Relaxed surfaces of Ca3Bi2O7 (Cmc21)

Miller indices refer to the conventional cell with roughly a = 20.2 Å, b = 5.8 Å, c = 6.1 Å. A slab's termination, or an adsorbate's site, needn't be the most stable one. Unless it was free, the lattice is the bulk crystal's, which may come from another functional.

A (010) slab (12 Bi, 18 Ca and 42 O atoms), relaxed in RPBE with the first 24 atoms held:
72
Lattice="6.1555 0 0 0 20.6161 0 0 0 23.2852" pbc="T T F"
O 1.494 1.612 10.532
O 2.179 7.509 10.483
O 2.179 13.107 10.483
O 1.494 19.004 10.532
O 0.803 10.308 10.847
O 3.079 4.221 10.936
O 3.079 16.395 10.936
Ca 0.049 0 11.563
Ca 0.748 4.039 11.566
Bi 0.357 8.154 11.623
Bi 0.357 12.462 11.623
Ca 0.748 16.577 11.566
Bi 3.435 2.154 11.662
Ca 3.825 6.269 11.719
Ca 3.127 10.308 11.722
Ca 3.825 14.347 11.719
Bi 3.435 18.462 11.662
O 0.001 6.087 12.349
O 0.001 14.529 12.349
O 3.88 0 12.439
O 5.256 2.799 12.803
O 4.572 8.696 12.753
O 4.572 11.92 12.753
O 5.256 17.817 12.803
O 2.764 2.112 7.853
O 1.241 8.48 7.858
O 1.241 12.136 7.858
O 2.764 18.504 7.853
O 0.048 0 8.087
O 3.004 5.982 8.166
O 3.004 14.634 8.166
Ca 3.846 0 8.527
Bi 0.791 2.079 8.549
Bi 0.791 18.537 8.549
Bi 3.204 8.128 8.571
Ca 0.14 10.308 8.631
Bi 3.204 12.488 8.571
Ca 0.736 6.337 8.653
Ca 0.736 14.279 8.653
Ca 3.862 3.969 8.763
Ca 3.862 16.647 8.763
O 0.078 4.182 9.142
O 0.078 16.434 9.142
O 3.822 10.308 9.245
O 5.284 7.536 10.025
O 5.284 13.08 10.025
O 4.677 1.617 10.086
O 4.677 18.999 10.086
O 1.6 8.691 13.199
O 1.6 11.926 13.199
O 2.207 2.772 13.26
O 2.207 17.844 13.26
O 0.744 0 14.04
O 3.156 6.126 14.143
O 3.156 14.49 14.143
Ca 0.784 6.339 14.523
Ca 0.784 14.277 14.523
Ca 3.814 3.971 14.632
Ca 3.814 16.645 14.632
Ca 3.218 0 14.655
Bi 0.127 2.18 14.714
Bi 3.869 8.229 14.736
Bi 3.869 12.387 14.736
Bi 0.127 18.436 14.714
Ca 0.768 10.308 14.758
O 6.082 4.326 15.12
O 6.082 16.29 15.12
O 3.126 10.308 15.198
O 4.319 1.828 15.427
O 5.842 8.196 15.432
O 5.842 12.421 15.432
O 4.319 18.788 15.427

A (010) slab with H added as an adsorbate (12 Bi, 18 Ca, 1 H and 42 O atoms), relaxed in RPBE with the first 43 atoms held:
73
Lattice="6.1555 0 0 0 20.6161 0 0 0 23.2852" pbc="T T F"
O 2.764 2.112 6.603
O 1.241 8.48 6.608
O 1.241 12.136 6.608
O 2.764 18.504 6.603
O 0.048 0 6.837
O 3.004 5.982 6.916
O 3.004 14.634 6.916
Ca 3.846 0 7.277
Bi 0.791 2.079 7.299
Bi 3.204 8.128 7.321
Bi 3.204 12.488 7.321
Bi 0.791 18.537 7.299
Ca 0.736 6.337 7.403
Ca 0.14 10.308 7.381
Ca 0.736 14.279 7.403
Ca 3.862 3.969 7.513
Ca 3.862 16.647 7.513
O 0.078 4.182 7.892
O 0.078 16.434 7.892
O 3.822 10.308 7.995
O 4.677 1.617 8.836
O 5.284 7.536 8.775
O 5.284 13.08 8.775
O 4.677 18.999 8.836
O 2.179 7.509 9.233
O 2.179 13.107 9.233
O 1.494 1.612 9.282
O 1.494 19.004 9.282
O 0.803 10.308 9.597
O 3.079 4.221 9.686
O 3.079 16.395 9.686
Ca 0.049 0 10.313
Ca 0.748 4.039 10.316
Ca 0.748 16.577 10.316
Bi 3.435 2.154 10.412
Bi 0.357 8.154 10.373
Bi 0.357 12.462 10.373
Bi 3.435 18.462 10.412
Ca 3.825 6.269 10.469
Ca 3.127 10.308 10.472
Ca 3.825 14.347 10.469
O 0.001 6.087 11.099
O 0.001 14.529 11.099
O 3.764 20.585 11.154
O 4.55 8.635 11.39
O 4.549 11.993 11.404
O 5.224 2.78 11.577
O 5.244 17.737 11.622
O 1.604 8.71 11.935
O 2.193 2.716 12.002
O 1.579 11.945 11.967
O 2.178 17.819 11.982
O 0.646 20.533 12.615
O 3.112 6.118 12.845
O 3.117 14.535 12.843
Ca 0.831 14.113 13.222
Ca 3.766 3.983 13.346
Ca 0.763 6.332 13.267
Ca 3.782 16.685 13.332
Ca 3.148 0.103 13.362
Bi 3.86 8.223 13.426
Bi 0.106 18.646 13.429
Ca 0.792 10.277 13.53
Bi 3.885 12.385 13.456
Bi 0.075 2.247 13.593
O 6.007 4.365 13.873
O 3.148 10.313 13.887
O 5.836 8.207 14.133
O 4.272 18.887 14.124
O 4.248 1.881 14.229
O 5.859 12.319 14.164
O 5.882 15.923 14.231
H 5.95 15.991 15.196

A (010) slab (12 Bi, 18 Ca and 42 O atoms), relaxed in RPBE with the first 43 atoms held:
72
Lattice="6.1555 0 0 0 20.6161 0 0 0 23.2852" pbc="T T F"
O 2.764 2.112 6.603
O 1.241 8.48 6.608
O 1.241 12.136 6.608
O 2.764 18.504 6.603
O 0.048 0 6.837
O 3.004 5.982 6.916
O 3.004 14.634 6.916
Ca 3.846 0 7.277
Bi 0.791 2.079 7.299
Bi 3.204 8.128 7.321
Bi 3.204 12.488 7.321
Bi 0.791 18.537 7.299
Ca 0.736 6.337 7.403
Ca 0.14 10.308 7.381
Ca 0.736 14.279 7.403
Ca 3.862 3.969 7.513
Ca 3.862 16.647 7.513
O 0.078 4.182 7.892
O 0.078 16.434 7.892
O 3.822 10.308 7.995
O 4.677 1.617 8.836
O 5.284 7.536 8.775
O 5.284 13.08 8.775
O 4.677 18.999 8.836
O 2.179 7.509 9.233
O 2.179 13.107 9.233
O 1.494 1.612 9.282
O 1.494 19.004 9.282
O 0.803 10.308 9.597
O 3.079 4.221 9.686
O 3.079 16.395 9.686
Ca 0.049 0 10.313
Ca 0.748 4.039 10.316
Ca 0.748 16.577 10.316
Bi 3.435 2.154 10.412
Bi 0.357 8.154 10.373
Bi 0.357 12.462 10.373
Bi 3.435 18.462 10.412
Ca 3.825 6.269 10.469
Ca 3.127 10.308 10.472
Ca 3.825 14.347 10.469
O 0.001 6.087 11.099
O 0.001 14.529 11.099
O 3.759 20.613 11.163
O 4.546 8.632 11.391
O 4.543 11.99 11.389
O 5.242 2.775 11.546
O 5.241 17.839 11.541
O 1.599 8.704 11.946
O 2.197 2.783 12.003
O 1.597 11.926 11.953
O 2.201 17.838 12.004
O 0.701 20.612 12.742
O 3.145 6.121 12.879
O 3.147 14.498 12.887
Ca 0.776 6.32 13.266
Ca 0.779 14.287 13.266
Ca 3.191 0.001 13.397
Ca 3.801 3.963 13.374
Bi 3.861 8.222 13.425
Bi 3.861 12.394 13.425
Ca 3.804 16.656 13.38
Bi 0.117 2.171 13.471
Ca 0.787 10.305 13.516
Bi 0.119 18.447 13.46
O 6.068 16.292 13.846
O 6.062 4.321 13.854
O 3.149 10.31 13.89
O 5.834 8.205 14.127
O 5.83 12.41 14.133
O 4.303 1.82 14.175
O 4.307 18.796 14.173

A (010) slab with O added as an adsorbate (12 Bi, 18 Ca and 43 O atoms), relaxed in RPBE with the first 43 atoms held:
73
Lattice="6.1555 0 0 0 20.6161 0 0 0 23.2852" pbc="T T F"
O 2.764 2.112 6.603
O 1.241 8.48 6.608
O 1.241 12.136 6.608
O 2.764 18.504 6.603
O 0.048 0 6.837
O 3.004 5.982 6.916
O 3.004 14.634 6.916
Ca 3.846 0 7.277
Bi 0.791 2.079 7.299
Bi 3.204 8.128 7.321
Bi 3.204 12.488 7.321
Bi 0.791 18.537 7.299
Ca 0.736 6.337 7.403
Ca 0.14 10.308 7.381
Ca 0.736 14.279 7.403
Ca 3.862 3.969 7.513
Ca 3.862 16.647 7.513
O 0.078 4.182 7.892
O 0.078 16.434 7.892
O 3.822 10.308 7.995
O 4.677 1.617 8.836
O 5.284 7.536 8.775
O 5.284 13.08 8.775
O 4.677 18.999 8.836
O 2.179 7.509 9.233
O 2.179 13.107 9.233
O 1.494 1.612 9.282
O 1.494 19.004 9.282
O 0.803 10.308 9.597
O 3.079 4.221 9.686
O 3.079 16.395 9.686
Ca 0.049 0 10.313
Ca 0.748 4.039 10.316
Ca 0.748 16.577 10.316
Bi 3.435 2.154 10.412
Bi 0.357 8.154 10.373
Bi 0.357 12.462 10.373
Bi 3.435 18.462 10.412
Ca 3.825 6.269 10.469
Ca 3.127 10.308 10.472
Ca 3.825 14.347 10.469
O 0.001 6.087 11.099
O 0.001 14.529 11.099
O 3.76 -0.002 11.184
O 4.543 8.627 11.382
O 4.543 11.977 11.388
O 5.091 2.832 11.541
O 5.239 17.848 11.555
O 2.095 2.933 11.93
O 1.62 8.705 11.944
O 1.603 11.89 11.945
O 2.187 17.769 11.965
O 0.844 0.201 12.519
O 3.171 14.447 12.912
O 3.197 6.151 12.994
Ca 0.784 6.204 13.279
Ca 0.765 14.317 13.28
Bi 0.548 2.111 13.45
Bi 3.869 8.185 13.394
Bi 3.855 12.376 13.418
Ca 3.808 16.67 13.364
Ca 0.787 10.288 13.507
Bi 0.121 18.444 13.53
Ca 3.33 0.097 13.613
Ca 3.847 3.56 13.634
O 0.052 4.17 13.767
O 6.093 16.313 13.842
O 3.175 10.225 13.888
O 5.82 8.144 14.108
O 5.824 12.409 14.11
O 4.297 18.728 14.216
O 4.902 1.611 14.282
O 2.225 1.968 14.601

A (010) slab with O added as an adsorbate (12 Bi, 18 Ca and 43 O atoms), relaxed in RPBE with the first 43 atoms held:
73
Lattice="6.1555 0 0 0 20.6161 0 0 0 23.2852" pbc="T T F"
O 2.764 2.112 6.603
O 1.241 8.48 6.608
O 1.241 12.136 6.608
O 2.764 18.504 6.603
O 0.048 0 6.837
O 3.004 5.982 6.916
O 3.004 14.634 6.916
Ca 3.846 0 7.277
Bi 0.791 2.079 7.299
Bi 3.204 8.128 7.321
Bi 3.204 12.488 7.321
Bi 0.791 18.537 7.299
Ca 0.736 6.337 7.403
Ca 0.14 10.308 7.381
Ca 0.736 14.279 7.403
Ca 3.862 3.969 7.513
Ca 3.862 16.647 7.513
O 0.078 4.182 7.892
O 0.078 16.434 7.892
O 3.822 10.308 7.995
O 4.677 1.617 8.836
O 5.284 7.536 8.775
O 5.284 13.08 8.775
O 4.677 18.999 8.836
O 2.179 7.509 9.233
O 2.179 13.107 9.233
O 1.494 1.612 9.282
O 1.494 19.004 9.282
O 0.803 10.308 9.597
O 3.079 4.221 9.686
O 3.079 16.395 9.686
Ca 0.049 0 10.313
Ca 0.748 4.039 10.316
Ca 0.748 16.577 10.316
Bi 3.435 2.154 10.412
Bi 0.357 8.154 10.373
Bi 0.357 12.462 10.373
Bi 3.435 18.462 10.412
Ca 3.825 6.269 10.469
Ca 3.127 10.308 10.472
Ca 3.825 14.347 10.469
O 0.001 6.087 11.099
O 0.001 14.529 11.099
O 3.718 20.606 11.147
O 4.536 8.621 11.383
O 4.567 11.953 11.389
O 5.211 2.795 11.575
O 5.204 17.796 11.576
O 1.598 8.718 11.944
O 2.122 17.826 11.948
O 2.183 2.722 11.997
O 1.596 11.942 11.967
O 0.565 20.558 12.63
O 3.243 14.468 12.836
O 3.105 6.146 12.871
Ca 3.039 0.141 13.342
Ca 0.732 6.32 13.279
Ca 0.876 14.124 13.266
Ca 3.743 3.983 13.359
Bi 3.839 8.228 13.411
Bi 3.901 12.388 13.417
Bi 6.107 18.649 13.423
Ca 0.785 10.285 13.53
Bi 0.037 2.231 13.59
Ca 3.374 16.756 13.556
O 5.979 4.365 13.87
O 3.156 10.318 13.879
O 5.806 8.204 14.123
O 6.021 16.036 14.141
O 4.114 18.904 14.095
O 4.208 1.885 14.218
O 5.85 12.322 14.153
O 1.223 16.079 14.538

A (010) slab with CO added as an adsorbate (12 Bi, 1 C, 18 Ca and 43 O atoms), relaxed in RPBE with the first 43 atoms held:
74
Lattice="6.1555 0 0 0 20.6161 0 0 0 23.2852" pbc="T T F"
O 2.764 2.112 6.603
O 1.241 8.48 6.608
O 1.241 12.136 6.608
O 2.764 18.504 6.603
O 0.048 0 6.837
O 3.004 5.982 6.916
O 3.004 14.634 6.916
Ca 3.846 0 7.277
Bi 0.791 2.079 7.299
Bi 3.204 8.128 7.321
Bi 3.204 12.488 7.321
Bi 0.791 18.537 7.299
Ca 0.736 6.337 7.403
Ca 0.14 10.308 7.381
Ca 0.736 14.279 7.403
Ca 3.862 3.969 7.513
Ca 3.862 16.647 7.513
O 0.078 4.182 7.892
O 0.078 16.434 7.892
O 3.822 10.308 7.995
O 4.677 1.617 8.836
O 5.284 7.536 8.775
O 5.284 13.08 8.775
O 4.677 18.999 8.836
O 2.179 7.509 9.233
O 2.179 13.107 9.233
O 1.494 1.612 9.282
O 1.494 19.004 9.282
O 0.803 10.308 9.597
O 3.079 4.221 9.686
O 3.079 16.395 9.686
Ca 0.049 0 10.313
Ca 0.748 4.039 10.316
Ca 0.748 16.577 10.316
Bi 3.435 2.154 10.412
Bi 0.357 8.154 10.373
Bi 0.357 12.462 10.373
Bi 3.435 18.462 10.412
Ca 3.825 6.269 10.469
Ca 3.127 10.308 10.472
Ca 3.825 14.347 10.469
O 0.001 6.087 11.099
O 0.001 14.529 11.099
O 3.939 20.376 11.283
O 4.563 8.645 11.397
O 4.54 11.986 11.39
O 5.239 3.044 11.603
O 5.206 17.683 11.605
O 1.63 8.711 11.924
O 1.594 11.906 11.955
O 2.152 17.83 11.977
O 1.868 3.373 12.42
O 0.958 0.513 12.866
O 3.126 14.459 12.885
O 3.194 6.167 12.962
Bi 0.17 2.403 13.298
Ca 0.799 6.182 13.263
Ca 0.759 14.263 13.273
Ca 3.732 16.626 13.341
Bi 3.906 8.219 13.429
Bi 3.857 12.375 13.423
Ca 0.807 10.274 13.504
Ca 3.291 20.544 13.459
Ca 3.734 4.011 13.612
Bi 0.066 18.302 13.55
O 3.168 10.293 13.913
O 6.06 16.247 13.957
O 4.47 1.784 14.104
O 5.883 8.121 14.107
O 5.826 12.383 14.129
O 6.014 4.268 14.266
O 4.256 18.672 14.264
C 3.575 4.017 16.48
O 3.827 3.859 17.578

A (010) slab with CO added as an adsorbate (12 Bi, 1 C, 18 Ca and 43 O atoms), relaxed in RPBE with the first 43 atoms held:
74
Lattice="6.1555 0 0 0 20.6161 0 0 0 23.2852" pbc="T T F"
O 2.764 2.112 6.603
O 1.241 8.48 6.608
O 1.241 12.136 6.608
O 2.764 18.504 6.603
O 0.048 0 6.837
O 3.004 5.982 6.916
O 3.004 14.634 6.916
Ca 3.846 0 7.277
Bi 0.791 2.079 7.299
Bi 3.204 8.128 7.321
Bi 3.204 12.488 7.321
Bi 0.791 18.537 7.299
Ca 0.736 6.337 7.403
Ca 0.14 10.308 7.381
Ca 0.736 14.279 7.403
Ca 3.862 3.969 7.513
Ca 3.862 16.647 7.513
O 0.078 4.182 7.892
O 0.078 16.434 7.892
O 3.822 10.308 7.995
O 4.677 1.617 8.836
O 5.284 7.536 8.775
O 5.284 13.08 8.775
O 4.677 18.999 8.836
O 2.179 7.509 9.233
O 2.179 13.107 9.233
O 1.494 1.612 9.282
O 1.494 19.004 9.282
O 0.803 10.308 9.597
O 3.079 4.221 9.686
O 3.079 16.395 9.686
Ca 0.049 0 10.313
Ca 0.748 4.039 10.316
Ca 0.748 16.577 10.316
Bi 3.435 2.154 10.412
Bi 0.357 8.154 10.373
Bi 0.357 12.462 10.373
Bi 3.435 18.462 10.412
Ca 3.825 6.269 10.469
Ca 3.127 10.308 10.472
Ca 3.825 14.347 10.469
O 0.001 6.087 11.099
O 0.001 14.529 11.099
O 3.926 20.379 11.285
O 4.563 8.642 11.399
O 4.543 11.985 11.39
O 5.223 3.074 11.613
O 5.21 17.687 11.604
O 1.629 8.706 11.925
O 1.596 11.907 11.953
O 2.155 17.821 11.978
O 1.887 3.333 12.394
O 0.935 0.504 12.801
O 3.13 14.461 12.882
O 3.197 6.158 12.964
Bi 0.178 2.392 13.288
Ca 0.807 6.201 13.265
Ca 0.766 14.262 13.27
Ca 3.742 16.623 13.338
Bi 3.91 8.22 13.436
Bi 3.863 12.376 13.424
Ca 3.77 4.005 13.534
Ca 0.812 10.276 13.506
Bi 0.076 18.301 13.541
Ca 3.272 20.544 13.483
O 3.17 10.298 13.912
O 6.069 16.247 13.954
O 4.477 1.788 14.094
O 5.889 8.13 14.109
O 5.832 12.383 14.13
O 6.038 4.265 14.239
O 4.267 18.668 14.267
C 2.748 20.46 16.425
O 2.975 20.295 17.528

A (010) slab with CO added as an adsorbate (12 Bi, 1 C, 18 Ca and 43 O atoms), relaxed in RPBE with the first 43 atoms held:
74
Lattice="6.1555 0 0 0 20.6161 0 0 0 23.2852" pbc="T T F"
O 2.764 2.112 6.603
O 1.241 8.48 6.608
O 1.241 12.136 6.608
O 2.764 18.504 6.603
O 0.048 0 6.837
O 3.004 5.982 6.916
O 3.004 14.634 6.916
Ca 3.846 0 7.277
Bi 0.791 2.079 7.299
Bi 3.204 8.128 7.321
Bi 3.204 12.488 7.321
Bi 0.791 18.537 7.299
Ca 0.736 6.337 7.403
Ca 0.14 10.308 7.381
Ca 0.736 14.279 7.403
Ca 3.862 3.969 7.513
Ca 3.862 16.647 7.513
O 0.078 4.182 7.892
O 0.078 16.434 7.892
O 3.822 10.308 7.995
O 4.677 1.617 8.836
O 5.284 7.536 8.775
O 5.284 13.08 8.775
O 4.677 18.999 8.836
O 2.179 7.509 9.233
O 2.179 13.107 9.233
O 1.494 1.612 9.282
O 1.494 19.004 9.282
O 0.803 10.308 9.597
O 3.079 4.221 9.686
O 3.079 16.395 9.686
Ca 0.049 0 10.313
Ca 0.748 4.039 10.316
Ca 0.748 16.577 10.316
Bi 3.435 2.154 10.412
Bi 0.357 8.154 10.373
Bi 0.357 12.462 10.373
Bi 3.435 18.462 10.412
Ca 3.825 6.269 10.469
Ca 3.127 10.308 10.472
Ca 3.825 14.347 10.469
O 0.001 6.087 11.099
O 0.001 14.529 11.099
O 3.793 0.053 11.155
O 4.567 8.625 11.418
O 4.607 11.975 11.441
O 5.251 17.882 11.598
O 5.195 2.866 11.716
O 1.664 11.919 11.871
O 2.073 2.704 11.951
O 1.562 8.603 12.01
O 2.253 18.038 12.077
O 0.681 0.076 12.638
O 3.134 14.617 12.701
O 2.82 5.678 12.809
Ca 0.895 14.313 13.214
Ca 3.827 16.616 13.31
Ca 3.146 20.273 13.331
Bi 0.112 1.879 13.434
Ca 3.587 3.443 13.406
Ca 0.643 6.765 13.398
Bi 3.996 12.56 13.501
Bi 3.952 8.564 13.581
Ca 0.89 10.533 13.574
Bi 0.114 18.323 13.672
O 6.074 16.24 13.87
O 3.198 10.47 13.954
O 4.304 1.47 14.137
C 3.246 5.831 14.078
O 5.994 12.531 14.153
O 4.478 5.488 14.333
O 5.894 8.685 14.274
O 4.306 18.65 14.334
O 2.396 6.208 14.954

A (010) slab (12 Bi, 18 Ca and 42 O atoms), relaxed in RPBE with the first 43 atoms held:
72
Lattice="6.1555 0 0 0 20.6161 0 0 0 23.2852" pbc="T T F"
O 2.764 2.112 6.603
O 1.241 8.48 6.608
O 1.241 12.136 6.608
O 2.764 18.504 6.603
O 0.048 0 6.837
O 3.004 5.982 6.916
O 3.004 14.634 6.916
Ca 3.846 0 7.277
Bi 0.791 2.079 7.299
Bi 3.204 8.128 7.321
Bi 3.204 12.488 7.321
Bi 0.791 18.537 7.299
Ca 0.736 6.337 7.403
Ca 0.14 10.308 7.381
Ca 0.736 14.279 7.403
Ca 3.862 3.969 7.513
Ca 3.862 16.647 7.513
O 0.078 4.182 7.892
O 0.078 16.434 7.892
O 3.822 10.308 7.995
O 4.677 1.617 8.836
O 5.284 7.536 8.775
O 5.284 13.08 8.775
O 4.677 18.999 8.836
O 2.179 7.509 9.233
O 2.179 13.107 9.233
O 1.494 1.612 9.282
O 1.494 19.004 9.282
O 0.803 10.308 9.597
O 3.079 4.221 9.686
O 3.079 16.395 9.686
Ca 0.049 0 10.313
Ca 0.748 4.039 10.316
Ca 0.748 16.577 10.316
Bi 3.435 2.154 10.412
Bi 0.357 8.154 10.373
Bi 0.357 12.462 10.373
Bi 3.435 18.462 10.412
Ca 3.825 6.269 10.469
Ca 3.127 10.308 10.472
Ca 3.825 14.347 10.469
O 0.001 6.087 11.099
O 0.001 14.529 11.099
O 3.935 20.379 11.283
O 4.563 8.644 11.397
O 4.541 11.986 11.388
O 5.229 3.063 11.616
O 5.206 17.686 11.605
O 1.629 8.706 11.926
O 1.596 11.903 11.952
O 2.151 17.83 11.975
O 1.877 3.352 12.403
O 0.951 0.507 12.869
O 3.125 14.459 12.884
O 3.198 6.161 12.962
Bi 0.179 2.402 13.305
Ca 0.803 6.196 13.266
Ca 0.758 14.267 13.274
Ca 3.73 16.628 13.343
Bi 3.908 8.22 13.432
Bi 3.857 12.376 13.421
Ca 3.764 4.004 13.544
Ca 0.809 10.276 13.507
Ca 3.29 20.548 13.462
Bi 0.064 18.305 13.551
O 3.169 10.295 13.909
O 6.058 16.248 13.955
O 4.467 1.793 14.09
O 5.885 8.13 14.107
O 5.827 12.385 14.126
O 6.027 4.273 14.251
O 4.254 18.673 14.263

A (010) slab with N added as an adsorbate (12 Bi, 18 Ca, 1 N and 42 O atoms), relaxed in RPBE with the first 43 atoms held:
73
Lattice="6.1555 0 0 0 20.6161 0 0 0 23.2852" pbc="T T F"
O 2.764 2.112 6.603
O 1.241 8.48 6.608
O 1.241 12.136 6.608
O 2.764 18.504 6.603
O 0.048 0 6.837
O 3.004 5.982 6.916
O 3.004 14.634 6.916
Ca 3.846 0 7.277
Bi 0.791 2.079 7.299
Bi 3.204 8.128 7.321
Bi 3.204 12.488 7.321
Bi 0.791 18.537 7.299
Ca 0.736 6.337 7.403
Ca 0.14 10.308 7.381
Ca 0.736 14.279 7.403
Ca 3.862 3.969 7.513
Ca 3.862 16.647 7.513
O 0.078 4.182 7.892
O 0.078 16.434 7.892
O 3.822 10.308 7.995
O 4.677 1.617 8.836
O 5.284 7.536 8.775
O 5.284 13.08 8.775
O 4.677 18.999 8.836
O 2.179 7.509 9.233
O 2.179 13.107 9.233
O 1.494 1.612 9.282
O 1.494 19.004 9.282
O 0.803 10.308 9.597
O 3.079 4.221 9.686
O 3.079 16.395 9.686
Ca 0.049 0 10.313
Ca 0.748 4.039 10.316
Ca 0.748 16.577 10.316
Bi 3.435 2.154 10.412
Bi 0.357 8.154 10.373
Bi 0.357 12.462 10.373
Bi 3.435 18.462 10.412
Ca 3.825 6.269 10.469
Ca 3.127 10.308 10.472
Ca 3.825 14.347 10.469
O 0.001 6.087 11.099
O 0.001 14.529 11.099
O 3.753 0.004 11.141
O 4.583 8.673 11.432
O 4.484 12.052 11.45
O 5.242 2.765 11.556
O 5.243 17.865 11.551
O 1.637 8.717 11.907
O 2.204 2.735 12.008
O 1.57 11.937 11.996
O 2.189 17.88 12.009
O 2.708 14.867 12.576
O 0.687 20.576 12.699
O 3.179 6.074 12.809
Ca 3.819 3.954 13.345
Ca 0.827 6.27 13.251
Ca 3.151 0.096 13.357
Ca 0.503 14.268 13.397
Bi 0.113 18.501 13.443
Bi 0.108 2.169 13.524
Bi 3.909 8.114 13.463
Ca 0.794 10.192 13.533
Bi 3.857 12.187 13.539
Ca 3.715 16.882 13.567
N 3.025 14.397 13.773
O 6.074 4.313 13.855
O 5.877 16.299 13.911
O 3.121 10.303 14.009
O 5.9 8.111 14.123
O 4.289 1.851 14.205
O 4.313 18.944 14.167
O 5.788 12.18 14.252

A (010) slab with N added as an adsorbate (12 Bi, 18 Ca, 1 N and 42 O atoms), relaxed in RPBE with the first 43 atoms held:
73
Lattice="6.1555 0 0 0 20.6161 0 0 0 23.2852" pbc="T T F"
O 2.764 2.112 6.603
O 1.241 8.48 6.608
O 1.241 12.136 6.608
O 2.764 18.504 6.603
O 0.048 0 6.837
O 3.004 5.982 6.916
O 3.004 14.634 6.916
Ca 3.846 0 7.277
Bi 0.791 2.079 7.299
Bi 3.204 8.128 7.321
Bi 3.204 12.488 7.321
Bi 0.791 18.537 7.299
Ca 0.736 6.337 7.403
Ca 0.14 10.308 7.381
Ca 0.736 14.279 7.403
Ca 3.862 3.969 7.513
Ca 3.862 16.647 7.513
O 0.078 4.182 7.892
O 0.078 16.434 7.892
O 3.822 10.308 7.995
O 4.677 1.617 8.836
O 5.284 7.536 8.775
O 5.284 13.08 8.775
O 4.677 18.999 8.836
O 2.179 7.509 9.233
O 2.179 13.107 9.233
O 1.494 1.612 9.282
O 1.494 19.004 9.282
O 0.803 10.308 9.597
O 3.079 4.221 9.686
O 3.079 16.395 9.686
Ca 0.049 0 10.313
Ca 0.748 4.039 10.316
Ca 0.748 16.577 10.316
Bi 3.435 2.154 10.412
Bi 0.357 8.154 10.373
Bi 0.357 12.462 10.373
Bi 3.435 18.462 10.412
Ca 3.825 6.269 10.469
Ca 3.127 10.308 10.472
Ca 3.825 14.347 10.469
O 0.001 6.087 11.099
O 0.001 14.529 11.099
O 3.844 20.43 11.177
O 4.584 8.637 11.409
O 4.564 11.986 11.386
O 5.217 17.722 11.608
O 1.624 8.649 11.942
O 1.627 11.896 11.911
O 2.193 17.92 12.034
O 5.79 3.051 12.088
O 0.748 0.152 12.573
O 3.165 5.929 12.749
O 3.108 14.507 12.824
Ca 1.01 6.59 13.186
Ca 3.005 20.311 13.22
Ca 0.785 14.284 13.267
Bi 3.908 12.396 13.438
Ca 3.745 16.607 13.36
O 2.644 2.19 13.492
Ca 4.022 4.035 13.508
Bi 3.993 8.258 13.492
Ca 0.869 10.358 13.534
Bi 0.048 18.301 13.582
Bi 0.561 1.928 13.66
O 3.22 10.288 13.86
O 5.995 16.225 13.952
O 5.963 8.353 14.147
O 5.891 12.406 14.122
O 4.245 18.74 14.257
O 6.129 4.961 14.631
N 5.668 4.97 15.866
O 4.552 4.423 15.968
